Relaxed point defects in Cs2PtH6 (Fm-3m)

Each is one defect in a periodic cell, named by the atoms that it adds and removes. Nearby atoms may have rearranged, and its site needn't be the most stable one. Unless it was free, the lattice is the bulk crystal's, which may come from another functional.

Ba in place of one Cs atom (BaCs11H36Pt6, charge +1), loosely relaxed in r2SCAN:
54
Lattice="8.978 4.489 -4.489 4.489 -8.978 -4.489 -4.489 -4.489 -8.978" pbc="T T T"
Cs 6.528 -6.745 -15.712
H 4.316 -9.137 -14.923
H 9.152 -6.364 -13.667
H 7.511 -4.691 -13.648
Pt 0.17 -13.274 -13.258
H 4.308 -10.816 -13.29
H 2.64 -9.16 -13.29
Pt 4.294 -9.161 -13.287
H 5.931 -9.13 -13.318
H 4.314 -7.525 -13.317
H 4.636 -1.442 -13.288
H 9.128 -4.688 -12.037
H 4.305 -9.155 -11.632
H 4.65 0.182 -11.602
Cs 6.795 -2.395 -11.293
Ba 2.243 -11.228 -11.226
Cs 6.73 -6.805 -11.243
Cs 2.244 -6.646 -11.229
Cs 2.241 -2.229 -11.156
H 0.16 -9.183 -10.839
H 4.504 -4.488 -10.651
Pt 0.171 -9.197 -9.183
H 1.825 -9.175 -9.173
H 0.14 -7.562 -9.153
H 7.135 0.169 -9.159
H 8.812 -1.463 -9.138
H 4.501 -6.135 -9.008
H 2.868 -4.478 -8.99
Pt 4.514 -4.49 -9.005
H 6.159 -4.5 -9.013
H 4.526 -2.845 -9.007
H -2.665 -4.308 -8.779
H 12 -4.317 -8.799
H 8.812 0.157 -7.527
H 4.52 -4.494 -7.36
Cs 2.277 -6.709 -6.776
Cs 6.734 -6.732 -6.826
Cs 2.343 -2.243 -6.74
Cs 6.688 -2.242 -6.741
Cs 6.797 2.307 -6.591
H -0.179 -4.325 -6.33
H 4.526 0.025 -6.138
H 4.64 -8.806 -5.915
Pt -0.188 -4.315 -4.675
H -0.179 -2.66 -4.673
H 1.449 -4.342 -4.647
H 4.519 -1.622 -4.488
H 2.867 0.008 -4.505
Pt 4.512 0.023 -4.493
H 6.158 0.031 -4.482
H 4.503 1.668 -4.494
H 4.649 -7.128 -4.285
H 4.5 0.026 -2.848
Cs 2.28 -2.214 -2.279
